Relaxed structures from a DFT study of these cases:
- a 2-atom Ni cluster on Cu(100)
- a single Ni adatom on Cu(100)
- a 3-atom Ni cluster on Cu(100)
- a 4-atom Ni cluster on Cu(100)
- a 5-atom Ni cluster on Cu(100)
- a 6-atom Ni cluster on Cu(100)

They can include metastable forms and reference structures, such as a clean host or a free molecule. Learned potentials proposed many of the starting structures, and made any amorphous part.

A slab (Cu80Ni, net moment 0.8 μB), relaxed in r2SCAN+rVV10 with the first 32 atoms held:
81
Lattice="10.0709 0 0 0 10.0709 0 0 0 25.6" pbc="T T F"
Cu 0 0 2
Cu 2.518 0 2
Cu 5.035 0 2
Cu 7.553 0 2
Cu 0 2.518 2
Cu 2.518 2.518 2
Cu 5.035 2.518 2
Cu 7.553 2.518 2
Cu 0 5.035 2
Cu 2.518 5.035 2
Cu 5.035 5.035 2
Cu 7.553 5.035 2
Cu 0 7.553 2
Cu 2.518 7.553 2
Cu 5.035 7.553 2
Cu 7.553 7.553 2
Cu 1.259 1.259 3.78
Cu 3.777 1.259 3.78
Cu 6.294 1.259 3.78
Cu 8.812 1.259 3.78
Cu 1.259 3.777 3.78
Cu 3.777 3.777 3.78
Cu 6.294 3.777 3.78
Cu 8.812 3.777 3.78
Cu 1.259 6.294 3.78
Cu 3.777 6.294 3.78
Cu 6.294 6.294 3.78
Cu 8.812 6.294 3.78
Cu 1.259 8.812 3.78
Cu 3.777 8.812 3.78
Cu 6.294 8.812 3.78
Cu 8.812 8.812 3.78
Cu 2.517 0.001 5.563
Cu 5.037 0.001 5.564
Cu 0.001 2.52 5.567
Cu 2.517 2.517 5.563
Cu 5.037 2.517 5.564
Cu 7.553 2.52 5.567
Cu 2.516 5.034 5.571
Cu 5.037 5.034 5.571
Cu 7.555 5.035 5.564
Cu 10.069 5.035 5.564
Cu 2.516 7.554 5.57
Cu 5.037 7.554 5.571
Cu 7.555 7.554 5.564
Cu 10.069 7.554 5.564
Cu 0.001 10.069 5.567
Cu 7.553 10.069 5.567
Cu 3.777 1.259 7.35
Cu 1.257 1.259 7.352
Cu 6.296 1.259 7.353
Cu 8.812 1.259 7.356
Cu 1.261 3.779 7.357
Cu 3.777 3.778 7.353
Cu 6.292 3.779 7.357
Cu 8.812 3.776 7.355
Cu 1.26 6.294 7.353
Cu 3.777 6.294 7.353
Cu 6.294 6.294 7.353
Cu 8.812 6.294 7.352
Cu 1.261 8.81 7.356
Cu 3.777 8.811 7.352
Cu 6.293 8.81 7.357
Cu 8.812 8.812 7.355
Cu 2.518 0.008 9.081
Cu 5.036 0.008 9.082
Cu 0.002 2.52 9.084
Cu 2.518 2.51 9.082
Cu 5.036 2.51 9.082
Cu 7.551 2.52 9.084
Cu 2.49 5.007 9.112
Cu 5.063 5.007 9.112
Cu 7.559 5.036 9.085
Cu 10.066 5.036 9.084
Cu 2.49 7.582 9.112
Cu 5.063 7.582 9.112
Cu 7.559 7.553 9.084
Cu 10.066 7.553 9.084
Cu 0.002 10.069 9.084
Cu 7.551 10.069 9.084
Ni 3.776 6.295 10.609

A slab (Cu80Ni), relaxed in RPBE with the first 32 atoms held:
81
Lattice="10.3891 0 0 0 10.3891 0 0 0 26.409" pbc="T T F"
Cu 0 0 2.063
Cu 2.598 0 2.063
Cu 5.194 0 2.063
Cu 7.792 0 2.063
Cu 0 2.598 2.063
Cu 2.598 2.598 2.063
Cu 5.194 2.598 2.063
Cu 7.792 2.598 2.063
Cu 0 5.194 2.063
Cu 2.598 5.194 2.063
Cu 5.194 5.194 2.063
Cu 7.792 5.194 2.063
Cu 0 7.792 2.063
Cu 2.598 7.792 2.063
Cu 5.194 7.792 2.063
Cu 7.792 7.792 2.063
Cu 1.299 1.299 3.9
Cu 3.896 1.299 3.9
Cu 6.493 1.299 3.9
Cu 9.091 1.299 3.9
Cu 1.299 3.896 3.9
Cu 3.896 3.896 3.9
Cu 6.493 3.896 3.9
Cu 9.091 3.896 3.9
Cu 1.299 6.493 3.9
Cu 3.896 6.493 3.9
Cu 6.493 6.493 3.9
Cu 9.091 6.493 3.9
Cu 1.299 9.091 3.9
Cu 3.896 9.091 3.9
Cu 6.493 9.091 3.9
Cu 9.091 9.091 3.9
Cu 2.597 0.001 5.735
Cu 5.196 0.001 5.735
Cu 0.002 2.599 5.737
Cu 2.597 2.597 5.735
Cu 5.196 2.597 5.735
Cu 7.791 2.599 5.737
Cu -0.001 5.194 5.735
Cu 2.597 5.194 5.744
Cu 5.195 5.194 5.745
Cu 7.793 5.194 5.735
Cu -0.001 7.793 5.735
Cu 2.597 7.792 5.744
Cu 5.195 7.792 5.744
Cu 7.793 7.793 5.735
Cu 0.002 10.388 5.737
Cu 7.791 10.388 5.737
Cu 1.296 1.299 7.575
Cu 3.896 1.299 7.575
Cu 6.496 1.299 7.575
Cu 9.091 1.299 7.579
Cu 1.303 3.901 7.583
Cu 3.896 3.899 7.579
Cu 6.489 3.901 7.583
Cu 9.091 3.894 7.575
Cu 1.301 6.493 7.579
Cu 3.896 6.493 7.589
Cu 6.491 6.493 7.579
Cu 9.091 6.493 7.576
Cu 1.303 9.086 7.583
Cu 3.896 9.088 7.578
Cu 6.489 9.086 7.583
Cu 9.091 9.093 7.575
Cu 2.596 0.009 9.352
Cu 5.196 0.009 9.352
Cu 0.002 2.599 9.354
Cu 2.596 2.588 9.352
Cu 5.196 2.588 9.352
Cu 7.79 2.599 9.354
Cu 2.569 5.166 9.396
Cu 5.223 5.166 9.396
Cu 7.8 5.193 9.352
Cu 10.381 5.193 9.352
Cu 2.569 7.82 9.396
Cu 5.223 7.82 9.396
Cu 7.8 7.794 9.352
Cu 10.381 7.794 9.352
Cu 0.002 10.388 9.354
Cu 7.79 10.388 9.354
Ni 3.896 6.493 10.873

A slab (Cu80Ni2, net moment 1.4 μB), relaxed in r2SCAN+rVV10 with the first 32 atoms held:
82
Lattice="10.0709 0 0 0 10.0709 0 0 0 25.6" pbc="T T F"
Cu 0 0 2
Cu 2.518 0 2
Cu 5.035 0 2
Cu 7.553 0 2
Cu 0 2.518 2
Cu 2.518 2.518 2
Cu 5.035 2.518 2
Cu 7.553 2.518 2
Cu 0 5.035 2
Cu 2.518 5.035 2
Cu 5.035 5.035 2
Cu 7.553 5.035 2
Cu 0 7.553 2
Cu 2.518 7.553 2
Cu 5.035 7.553 2
Cu 7.553 7.553 2
Cu 1.259 1.259 3.78
Cu 3.777 1.259 3.78
Cu 6.294 1.259 3.78
Cu 8.812 1.259 3.78
Cu 1.259 3.777 3.78
Cu 3.777 3.777 3.78
Cu 6.294 3.777 3.78
Cu 8.812 3.777 3.78
Cu 1.259 6.294 3.78
Cu 3.777 6.294 3.78
Cu 6.294 6.294 3.78
Cu 8.812 6.294 3.78
Cu 1.259 8.812 3.78
Cu 3.777 8.812 3.78
Cu 6.294 8.812 3.78
Cu 8.812 8.812 3.78
Cu -0.001 -0.001 5.567
Cu 5.037 0.001 5.556
Cu -0.001 2.519 5.567
Cu 2.514 2.519 5.561
Cu 5.037 2.517 5.556
Cu 7.558 2.52 5.562
Cu 2.514 5.037 5.567
Cu 5.036 5.037 5.572
Cu 7.557 5.037 5.569
Cu 10.07 5.038 5.568
Cu 2.514 7.552 5.567
Cu 5.036 7.552 5.572
Cu 7.557 7.551 5.569
Cu 10.07 7.551 5.567
Cu 2.514 10.069 5.561
Cu 7.558 10.069 5.562
Cu 3.771 1.259 7.337
Cu 6.302 1.259 7.338
Cu 3.773 3.773 7.34
Cu 6.3 3.775 7.344
Cu 3.772 8.816 7.34
Cu 6.299 8.814 7.343
Cu 1.258 1.259 7.354
Cu 8.814 1.259 7.355
Cu 1.26 3.779 7.356
Cu 8.811 3.782 7.36
Cu 1.263 6.294 7.361
Cu 3.779 6.294 7.358
Cu 6.292 6.295 7.361
Cu 8.805 6.294 7.368
Cu 1.259 8.809 7.356
Cu 8.81 8.807 7.36
Cu 2.521 0.005 9.08
Cu 5.037 0.034 9.07
Cu 7.552 0.004 9.082
Cu 0.001 2.52 9.084
Cu 2.521 2.513 9.08
Cu 5.037 2.484 9.07
Cu 7.552 2.514 9.082
Cu 5.032 4.924 9.096
Cu 0.005 5.034 9.091
Cu 2.502 5.014 9.12
Cu 7.566 5.018 9.129
Cu 0.004 7.555 9.091
Cu 2.501 7.575 9.12
Cu 7.565 7.571 9.128
Cu 5.031 7.665 9.095
Cu 0.001 10.068 9.084
Ni 3.865 6.295 10.615
Ni 6.179 6.295 10.622

A slab (Cu80Ni2, net moment 1 μB), relaxed in RPBE with the first 32 atoms held:
82
Lattice="10.3891 0 0 0 10.3891 0 0 0 26.409" pbc="T T F"
Cu 0 0 2.063
Cu 2.598 0 2.063
Cu 5.194 0 2.063
Cu 7.792 0 2.063
Cu 0 2.598 2.063
Cu 2.598 2.598 2.063
Cu 5.194 2.598 2.063
Cu 7.792 2.598 2.063
Cu 0 5.194 2.063
Cu 2.598 5.194 2.063
Cu 5.194 5.194 2.063
Cu 7.792 5.194 2.063
Cu 0 7.792 2.063
Cu 2.598 7.792 2.063
Cu 5.194 7.792 2.063
Cu 7.792 7.792 2.063
Cu 1.299 1.299 3.9
Cu 3.896 1.299 3.9
Cu 6.493 1.299 3.9
Cu 9.091 1.299 3.9
Cu 1.299 3.896 3.9
Cu 3.896 3.896 3.9
Cu 6.493 3.896 3.9
Cu 9.091 3.896 3.9
Cu 1.299 6.493 3.9
Cu 3.896 6.493 3.9
Cu 6.493 6.493 3.9
Cu 9.091 6.493 3.9
Cu 1.299 9.091 3.9
Cu 3.896 9.091 3.9
Cu 6.493 9.091 3.9
Cu 9.091 9.091 3.9
Cu 5.195 0.001 5.728
Cu 0 2.6 5.739
Cu 2.593 2.6 5.733
Cu 5.195 2.596 5.728
Cu 7.796 2.6 5.733
Cu 0 5.198 5.741
Cu 2.593 5.196 5.74
Cu 5.195 5.196 5.745
Cu 7.796 5.196 5.741
Cu 0 7.789 5.741
Cu 2.593 7.79 5.74
Cu 5.195 7.791 5.745
Cu 7.796 7.79 5.741
Cu 0 10.386 5.739
Cu 2.593 10.386 5.733
Cu 7.796 10.386 5.733
Cu 1.296 1.299 7.577
Cu 3.888 1.299 7.558
Cu 6.502 1.299 7.559
Cu 9.093 1.299 7.577
Cu 1.303 3.903 7.585
Cu 3.892 3.896 7.567
Cu 6.497 3.897 7.568
Cu 9.087 3.903 7.586
Cu 1.307 6.494 7.592
Cu 3.9 6.493 7.584
Cu 6.49 6.493 7.586
Cu 9.082 6.493 7.594
Cu 1.302 9.084 7.585
Cu 3.892 9.09 7.567
Cu 6.497 9.09 7.568
Cu 9.086 9.084 7.586
Cu 2.6 0.005 9.349
Cu 5.194 0.037 9.334
Cu 7.789 0.005 9.349
Cu 2.6 2.592 9.349
Cu 5.195 2.561 9.334
Cu 7.789 2.593 9.349
Cu 0 2.599 9.353
Cu 5.194 5.074 9.38
Cu 0.002 5.192 9.36
Cu 2.588 5.177 9.407
Cu 7.802 5.178 9.41
Cu 0.001 7.795 9.36
Cu 2.587 7.809 9.407
Cu 7.801 7.809 9.41
Cu 5.193 7.913 9.38
Cu 0 10.387 9.353
Ni 4.007 6.493 10.922
Ni 6.376 6.493 10.92

A slab (Cu80Ni3, net moment 2.2 μB), relaxed in r2SCAN+rVV10 with the first 32 atoms held:
83
Lattice="10.0709 0 0 0 10.0709 0 0 0 25.6" pbc="T T F"
Cu 0 0 2
Cu 2.518 0 2
Cu 5.035 0 2
Cu 7.553 0 2
Cu 0 2.518 2
Cu 2.518 2.518 2
Cu 5.035 2.518 2
Cu 7.553 2.518 2
Cu 0 5.035 2
Cu 2.518 5.035 2
Cu 5.035 5.035 2
Cu 7.553 5.035 2
Cu 0 7.553 2
Cu 2.518 7.553 2
Cu 5.035 7.553 2
Cu 7.553 7.553 2
Cu 1.259 1.259 3.78
Cu 3.777 1.259 3.78
Cu 6.294 1.259 3.78
Cu 8.812 1.259 3.78
Cu 1.259 3.777 3.78
Cu 3.777 3.777 3.78
Cu 6.294 3.777 3.78
Cu 8.812 3.777 3.78
Cu 1.259 6.294 3.78
Cu 3.777 6.294 3.78
Cu 6.294 6.294 3.78
Cu 8.812 6.294 3.78
Cu 1.259 8.812 3.78
Cu 3.777 8.812 3.78
Cu 6.294 8.812 3.78
Cu 8.812 8.812 3.78
Cu 2.52 0.001 5.564
Cu 7.553 -0.001 5.571
Cu 2.52 2.511 5.56
Cu 5.039 2.515 5.566
Cu 7.551 2.514 5.566
Cu 10.065 2.512 5.559
Cu 2.519 5.037 5.569
Cu 5.042 5.038 5.566
Cu 7.554 5.037 5.564
Cu 10.064 5.037 5.56
Cu 2.52 7.56 5.566
Cu 5.04 7.558 5.565
Cu 7.552 7.554 5.568
Cu 10.069 7.556 5.566
Cu 5.036 10.069 5.569
Cu 10.067 10.069 5.566
Cu 1.258 1.259 7.35
Cu 1.245 3.763 7.319
Cu 3.787 3.771 7.334
Cu 1.254 6.305 7.334
Cu 3.783 6.301 7.344
Cu 3.782 1.266 7.357
Cu 6.287 1.264 7.368
Cu 8.809 1.255 7.361
Cu 6.295 3.774 7.353
Cu 8.812 3.776 7.35
Cu 6.295 6.296 7.358
Cu 8.819 6.299 7.357
Cu 1.256 8.813 7.352
Cu 3.778 8.813 7.358
Cu 6.291 8.809 7.364
Cu 8.817 8.805 7.368
Cu 2.466 4.983 9.009
Cu 0.004 0.001 9.088
Cu 2.517 0.025 9.086
Cu 5.033 -0.001 9.094
Cu 2.502 2.495 9.115
Cu 5.037 2.516 9.145
Cu 7.554 2.521 9.088
Cu 10.068 2.514 9.084
Cu 5.115 5.036 9.118
Cu 7.578 5.034 9.086
Cu 10.048 5.019 9.114
Cu 2.519 7.633 9.118
Cu 5.042 7.559 9.134
Cu 7.553 7.551 9.094
Cu 10.069 7.554 9.145
Cu 7.551 10.069 9.087
Ni 3.717 3.891 10.664
Ni 1.374 6.235 10.664
Ni 3.69 6.207 10.666

A slab (Cu80Ni3, net moment 1.7 μB), relaxed in RPBE with the first 32 atoms held:
83
Lattice="10.3891 0 0 0 10.3891 0 0 0 26.409" pbc="T T F"
Cu 0 0 2.063
Cu 2.598 0 2.063
Cu 5.194 0 2.063
Cu 7.792 0 2.063
Cu 0 2.598 2.063
Cu 2.598 2.598 2.063
Cu 5.194 2.598 2.063
Cu 7.792 2.598 2.063
Cu 0 5.194 2.063
Cu 2.598 5.194 2.063
Cu 5.194 5.194 2.063
Cu 7.792 5.194 2.063
Cu 0 7.792 2.063
Cu 2.598 7.792 2.063
Cu 5.194 7.792 2.063
Cu 7.792 7.792 2.063
Cu 1.299 1.299 3.9
Cu 3.896 1.299 3.9
Cu 6.493 1.299 3.9
Cu 9.091 1.299 3.9
Cu 1.299 3.896 3.9
Cu 3.896 3.896 3.9
Cu 6.493 3.896 3.9
Cu 9.091 3.896 3.9
Cu 1.299 6.493 3.9
Cu 3.896 6.493 3.9
Cu 6.493 6.493 3.9
Cu 9.091 6.493 3.9
Cu 1.299 9.091 3.9
Cu 3.896 9.091 3.9
Cu 6.493 9.091 3.9
Cu 9.091 9.091 3.9
Cu 2.6 0.001 5.736
Cu 2.599 2.59 5.731
Cu 5.198 2.595 5.738
Cu 7.79 2.594 5.737
Cu 10.384 2.592 5.73
Cu 2.599 5.196 5.742
Cu 5.203 5.197 5.738
Cu 7.793 5.197 5.736
Cu 10.381 5.196 5.731
Cu 2.6 7.8 5.738
Cu 5.2 7.797 5.737
Cu 7.79 7.792 5.741
Cu 10.387 7.796 5.738
Cu 5.195 10.387 5.741
Cu 7.79 10.388 5.744
Cu 10.386 10.387 5.737
Cu 1.285 3.883 7.543
Cu 1.3 1.301 7.575
Cu 3.902 1.308 7.583
Cu 6.483 1.306 7.594
Cu 9.086 1.294 7.581
Cu 3.906 3.893 7.557
Cu 6.493 3.895 7.578
Cu 9.093 3.897 7.575
Cu 1.296 6.503 7.557
Cu 3.903 6.5 7.565
Cu 6.49 6.494 7.586
Cu 9.1 6.499 7.583
Cu 1.297 9.09 7.578
Cu 3.896 9.088 7.586
Cu 6.488 9.085 7.591
Cu 9.098 9.081 7.594
Cu 10.385 2.593 9.349
Cu 2.543 5.14 9.281
Cu 0.003 0.002 9.354
Cu 2.597 0.027 9.352
Cu 5.192 0 9.363
Cu 2.583 2.575 9.392
Cu 5.193 2.6 9.423
Cu 7.794 2.6 9.355
Cu 5.276 5.195 9.4
Cu 7.818 5.194 9.352
Cu 10.367 5.18 9.392
Cu 0.003 7.791 9.423
Cu 5.197 7.794 9.417
Cu 7.792 7.789 9.363
Cu 2.598 7.873 9.4
Cu 7.79 10.387 9.355
Ni 3.84 4.019 10.961
Ni 1.422 6.437 10.961
Ni 3.794 6.391 10.974

A slab (Cu80Ni4, net moment 3.2 μB), relaxed in r2SCAN+rVV10 with the first 32 atoms held:
84
Lattice="10.0709 0 0 0 10.0709 0 0 0 25.6" pbc="T T F"
Cu 0 0 2
Cu 2.518 0 2
Cu 5.035 0 2
Cu 7.553 0 2
Cu 0 2.518 2
Cu 2.518 2.518 2
Cu 5.035 2.518 2
Cu 7.553 2.518 2
Cu 0 5.035 2
Cu 2.518 5.035 2
Cu 5.035 5.035 2
Cu 7.553 5.035 2
Cu 0 7.553 2
Cu 2.518 7.553 2
Cu 5.035 7.553 2
Cu 7.553 7.553 2
Cu 1.259 1.259 3.78
Cu 3.777 1.259 3.78
Cu 6.294 1.259 3.78
Cu 8.812 1.259 3.78
Cu 1.259 3.777 3.78
Cu 3.777 3.777 3.78
Cu 6.294 3.777 3.78
Cu 8.812 3.777 3.78
Cu 1.259 6.294 3.78
Cu 3.777 6.294 3.78
Cu 6.294 6.294 3.78
Cu 8.812 6.294 3.78
Cu 1.259 8.812 3.78
Cu 3.777 8.812 3.78
Cu 6.294 8.812 3.78
Cu 8.812 8.812 3.78
Cu 0.001 0.011 5.559
Cu 2.524 0.006 5.564
Cu 5.035 0.005 5.568
Cu 7.547 0.006 5.563
Cu 0 2.518 5.564
Cu 2.522 2.518 5.568
Cu 5.035 2.518 5.577
Cu 7.548 2.518 5.568
Cu 0.001 5.024 5.56
Cu 2.524 5.03 5.564
Cu 5.035 5.031 5.569
Cu 7.547 5.029 5.564
Cu 0.001 7.552 5.561
Cu 2.529 7.553 5.56
Cu 5.035 7.553 5.564
Cu 7.543 7.553 5.559
Cu 1.272 6.281 7.318
Cu 8.8 6.281 7.316
Cu 1.273 8.824 7.317
Cu 8.8 8.824 7.314
Cu 1.263 1.258 7.354
Cu 3.772 1.255 7.373
Cu 6.297 1.256 7.372
Cu 8.807 1.258 7.353
Cu 1.262 3.777 7.356
Cu 3.771 3.782 7.374
Cu 6.298 3.781 7.373
Cu 8.808 3.777 7.355
Cu 3.776 6.292 7.356
Cu 6.295 6.29 7.353
Cu 3.777 8.816 7.356
Cu 6.295 8.817 7.352
Cu 0 7.553 8.954
Cu 10.069 0.056 9.111
Cu -0.001 2.514 9.088
Cu 2.512 2.518 9.096
Cu 5.035 2.518 9.091
Cu 7.557 2.518 9.096
Cu 2.511 5.042 9.141
Cu 5.034 5.041 9.096
Cu 7.557 5.042 9.139
Cu 10.069 4.976 9.116
Cu 2.579 7.554 9.118
Cu 5.043 7.554 9.088
Cu 7.498 7.554 9.109
Cu 2.511 10.066 9.14
Cu 5.034 10.067 9.096
Cu 7.557 10.067 9.138
Ni 1.16 6.39 10.708
Ni 8.903 6.392 10.706
Ni 1.16 8.719 10.707
Ni 8.903 8.72 10.705

A slab (Cu80Ni4, net moment 2.4 μB), relaxed in RPBE with the first 32 atoms held:
84
Lattice="10.3891 0 0 0 10.3891 0 0 0 26.409" pbc="T T F"
Cu 0 0 2.063
Cu 2.598 0 2.063
Cu 5.194 0 2.063
Cu 7.792 0 2.063
Cu 0 2.598 2.063
Cu 2.598 2.598 2.063
Cu 5.194 2.598 2.063
Cu 7.792 2.598 2.063
Cu 0 5.194 2.063
Cu 2.598 5.194 2.063
Cu 5.194 5.194 2.063
Cu 7.792 5.194 2.063
Cu 0 7.792 2.063
Cu 2.598 7.792 2.063
Cu 5.194 7.792 2.063
Cu 7.792 7.792 2.063
Cu 1.299 1.299 3.9
Cu 3.896 1.299 3.9
Cu 6.493 1.299 3.9
Cu 9.091 1.299 3.9
Cu 1.299 3.896 3.9
Cu 3.896 3.896 3.9
Cu 6.493 3.896 3.9
Cu 9.091 3.896 3.9
Cu 1.299 6.493 3.9
Cu 3.896 6.493 3.9
Cu 6.493 6.493 3.9
Cu 9.091 6.493 3.9
Cu 1.299 9.091 3.9
Cu 3.896 9.091 3.9
Cu 6.493 9.091 3.9
Cu 9.091 9.091 3.9
Cu 0 0.012 5.731
Cu 2.604 0.006 5.736
Cu 5.194 0.004 5.74
Cu 7.785 0.007 5.736
Cu 0 2.597 5.737
Cu 2.601 2.597 5.74
Cu 5.194 2.598 5.75
Cu 7.788 2.598 5.74
Cu 0 5.182 5.732
Cu 2.604 5.188 5.736
Cu 5.194 5.191 5.74
Cu 7.785 5.188 5.736
Cu 0.001 7.792 5.734
Cu 2.61 7.792 5.732
Cu 5.195 7.792 5.738
Cu 7.78 7.792 5.731
Cu 1.312 6.48 7.539
Cu 9.078 6.48 7.538
Cu 1.312 9.103 7.539
Cu 9.078 9.104 7.538
Cu 1.301 1.296 7.582
Cu 3.889 1.292 7.598
Cu 6.499 1.293 7.597
Cu 9.088 1.296 7.582
Cu 1.301 3.899 7.583
Cu 3.889 3.903 7.598
Cu 6.5 3.903 7.598
Cu 9.088 3.899 7.582
Cu 3.893 6.491 7.583
Cu 6.496 6.49 7.582
Cu 3.893 9.093 7.583
Cu 6.496 9.094 7.581
Cu 0 7.792 9.22
Cu -0.001 0.06 9.398
Cu 0 2.597 9.36
Cu 2.593 2.597 9.363
Cu 5.194 2.597 9.357
Cu 7.796 2.598 9.363
Cu -0.001 5.134 9.4
Cu 2.588 5.203 9.424
Cu 5.194 5.199 9.363
Cu 7.799 5.204 9.423
Cu 2.659 7.792 9.401
Cu 5.198 7.792 9.36
Cu 7.733 7.792 9.397
Cu 2.588 10.381 9.424
Cu 5.194 10.385 9.363
Cu 7.799 10.381 9.422
Ni 1.189 6.601 11.004
Ni 9.198 6.602 11.003
Ni 1.187 8.982 11.004
Ni 9.196 8.983 11.003

A slab (Cu80Ni5, net moment 3.5 μB), relaxed in r2SCAN+rVV10 with the first 32 atoms held:
85
Lattice="10.0709 0 0 0 10.0709 0 0 0 25.6" pbc="T T F"
Cu 0 0 2
Cu 2.518 0 2
Cu 5.035 0 2
Cu 7.553 0 2
Cu 0 2.518 2
Cu 2.518 2.518 2
Cu 5.035 2.518 2
Cu 7.553 2.518 2
Cu 0 5.035 2
Cu 2.518 5.035 2
Cu 5.035 5.035 2
Cu 7.553 5.035 2
Cu 0 7.553 2
Cu 2.518 7.553 2
Cu 5.035 7.553 2
Cu 7.553 7.553 2
Cu 1.259 1.259 3.78
Cu 3.777 1.259 3.78
Cu 6.294 1.259 3.78
Cu 8.812 1.259 3.78
Cu 1.259 3.777 3.78
Cu 3.777 3.777 3.78
Cu 6.294 3.777 3.78
Cu 8.812 3.777 3.78
Cu 1.259 6.294 3.78
Cu 3.777 6.294 3.78
Cu 6.294 6.294 3.78
Cu 8.812 6.294 3.78
Cu 1.259 8.812 3.78
Cu 3.777 8.812 3.78
Cu 6.294 8.812 3.78
Cu 8.812 8.812 3.78
Cu 2.52 2.508 5.561
Cu 5.045 2.513 5.564
Cu 7.555 2.514 5.564
Cu 10.063 2.512 5.556
Cu 2.521 5.041 5.563
Cu 5.047 5.04 5.559
Cu 7.552 5.038 5.565
Cu 10.061 5.038 5.559
Cu 2.519 7.565 5.564
Cu 5.04 7.561 5.566
Cu 7.552 7.559 5.572
Cu 10.062 7.561 5.564
Cu 2.519 10.065 5.565
Cu 5.04 10.066 5.571
Cu 7.552 10.066 5.574
Cu 10.064 10.064 5.564
Cu 1.244 1.244 7.33
Cu 3.785 1.25 7.341
Cu 1.243 3.77 7.305
Cu 3.798 3.767 7.316
Cu 8.815 3.776 7.349
Cu 1.244 6.312 7.317
Cu 3.791 6.315 7.322
Cu 6.296 1.253 7.361
Cu 8.816 1.259 7.364
Cu 6.298 3.776 7.352
Cu 6.293 6.303 7.359
Cu 8.814 6.296 7.361
Cu 1.26 8.812 7.364
Cu 3.779 8.819 7.374
Cu 6.276 8.812 7.388
Cu 8.813 8.804 7.375
Cu 2.462 2.477 9.033
Cu 2.522 5.043 8.955
Cu 7.552 0.001 9.092
Cu 5.105 2.523 9.121
Cu 7.579 2.522 9.088
Cu 10.065 2.524 9.138
Cu 5.087 5.043 9.121
Cu 7.553 5.032 9.089
Cu 10.021 5.021 9.124
Cu 0.004 7.543 9.145
Cu 7.549 7.55 9.098
Cu 2.516 7.61 9.134
Cu 2.502 10.07 9.137
Cu 10.068 10.069 9.095
Cu 5.032 0.005 9.162
Cu 5.023 7.546 9.165
Ni 3.702 3.767 10.648
Ni 3.725 1.395 10.684
Ni 1.399 3.854 10.721
Ni 1.347 6.19 10.713
Ni 3.661 6.172 10.73

A slab (Cu80Ni5, net moment 4.2 μB), relaxed in r2SCAN+rVV10 with the first 32 atoms held:
85
Lattice="10.0709 0 0 0 10.0709 0 0 0 25.6" pbc="T T F"
Cu 0 0 2
Cu 2.518 0 2
Cu 5.035 0 2
Cu 7.553 0 2
Cu 0 2.518 2
Cu 2.518 2.518 2
Cu 5.035 2.518 2
Cu 7.553 2.518 2
Cu 0 5.035 2
Cu 2.518 5.035 2
Cu 5.035 5.035 2
Cu 7.553 5.035 2
Cu 0 7.553 2
Cu 2.518 7.553 2
Cu 5.035 7.553 2
Cu 7.553 7.553 2
Cu 1.259 1.259 3.78
Cu 3.777 1.259 3.78
Cu 6.294 1.259 3.78
Cu 8.812 1.259 3.78
Cu 1.259 3.777 3.78
Cu 3.777 3.777 3.78
Cu 6.294 3.777 3.78
Cu 8.812 3.777 3.78
Cu 1.259 6.294 3.78
Cu 3.777 6.294 3.78
Cu 6.294 6.294 3.78
Cu 8.812 6.294 3.78
Cu 1.259 8.812 3.78
Cu 3.777 8.812 3.78
Cu 6.294 8.812 3.78
Cu 8.812 8.812 3.78
Cu 2.518 0 5.562
Cu 5.043 0 5.564
Cu 7.553 0 5.569
Cu 10.064 0 5.564
Cu 2.518 2.51 5.564
Cu 5.041 2.512 5.564
Cu 7.553 2.511 5.564
Cu 10.065 2.512 5.564
Cu 2.518 5.035 5.571
Cu 5.043 5.035 5.564
Cu 7.553 5.035 5.562
Cu 10.063 5.035 5.564
Cu 2.518 7.561 5.564
Cu 5.041 7.559 5.564
Cu 7.553 7.56 5.564
Cu 10.065 7.559 5.564
Cu 1.253 1.254 7.349
Cu 3.783 1.254 7.349
Cu 1.241 3.759 7.327
Cu 3.794 3.759 7.328
Cu 6.299 3.771 7.349
Cu 8.808 3.771 7.349
Cu 1.241 6.312 7.327
Cu 3.794 6.312 7.328
Cu 6.299 6.301 7.349
Cu 8.808 6.301 7.349
Cu 1.253 8.817 7.349
Cu 3.783 8.817 7.349
Cu 6.294 1.26 7.367
Cu 8.813 1.26 7.367
Cu 6.294 8.811 7.367
Cu 8.813 8.811 7.367
Cu 2.518 5.035 8.942
Cu 0.004 0 9.095
Cu 2.518 0 9.09
Cu 5.032 0 9.095
Cu 7.553 0 9.09
Cu 2.518 2.45 9.103
Cu 5.041 2.512 9.133
Cu 7.553 2.522 9.095
Cu 10.065 2.512 9.133
Cu 5.104 5.035 9.103
Cu 7.553 5.035 9.09
Cu 10.003 5.035 9.103
Cu 7.553 7.55 9.095
Cu 2.518 7.622 9.103
Cu 5.041 7.559 9.133
Cu 10.065 7.559 9.133
Ni 1.343 3.86 10.7
Ni 3.693 3.86 10.7
Ni 1.343 6.211 10.7
Ni 3.693 6.211 10.7
Ni 2.518 5.035 12.309
